Relaxed crystal structures

AsN (Pca21), relaxed in r2SCAN+rVV10:
{"group": "Pca2_1", "cell": {"a": 5.049, "b": 5.323, "c": 4.714}, "sites": [["As", "4a", 0.9505, 0.8021, 0.137], ["N", "4a", 0.8925, 0.8879, 0.5192]]}

CaMo3N6 (P63/mcm), relaxed in r2SCAN+rVV10:
{"group": "P6_3/mcm", "cell": {"a": 5.038, "c": 11.846}, "sites": [["Ca", "2b", 0, 0, 0], ["Mo", "6g", 0.3403, 0, 0.25], ["N", "12k", 0.6735, 0, 0.1502]]}

CaNb2N4 (P2/c), relaxed in r2SCAN+rVV10:
{"group": "P2/c", "cell": {"a": 5.921, "b": 6.246, "c": 5.441, "beta": 106.68}, "sites": [["Ca", "2e", 0, 0.1663, 0.25], ["Nb", "2f", 0.5, 0.4061, 0.25], ["Nb", "2f", 0.5, 0.895, 0.25], ["N", "4g", 0.3145, 0.3785, 0.5186], ["N", "4g", 0.2962, 0.8936, 0.5186]]}

CaOsN2 (R-3m), relaxed in r2SCAN+rVV10:
{"group": "R-3m", "cell": {"a": 3.19, "c": 15.593}, "sites": [["Ca", "3a", 0, 0, 0], ["Os", "3b", 0, 0, 0.5], ["N", "6c", 0, 0, 0.2347]]}

CaOsN2 (Cm), no spin, relaxed in r2SCAN+rVV10:
{"group": "Cm", "cell": {"a": 5.431, "b": 9.396, "c": 5.574, "beta": 108.76}, "sites": [["Ca", "2a", 0, 0, 0], ["Ca", "4b", 0.0095, 0.3278, -0.0198], ["Os", "2a", 0.4607, 0, 0.4836], ["Os", "4b", 0.0243, 0.1451, 0.4834], ["N", "2a", 0.25, 0, 0.7356], ["N", "4b", 0.7323, 0.1659, 0.6664], ["N", "2a", 0.7392, 0, 0.2825], ["N", "4b", 0.2871, 0.1803, 0.283]]}

CaNb2N4 (Pc), relaxed in r2SCAN+rVV10:
{"group": "Pc", "cell": {"a": 5.922, "b": 6.25, "c": 5.443, "beta": 106.66}, "sites": [["Ca", "2a", 0, 0.1662, 0], ["Nb", "2a", 0.4951, 0.105, 0.4947], ["Nb", "2a", 0.5067, 0.4061, 0.0141], ["N", "2a", 0.2935, 0.104, 0.7681], ["N", "2a", 0.3167, 0.3784, 0.2747], ["N", "2a", 0.6876, 0.3783, 0.7374], ["N", "2a", 0.7013, 0.1087, 0.231]]}
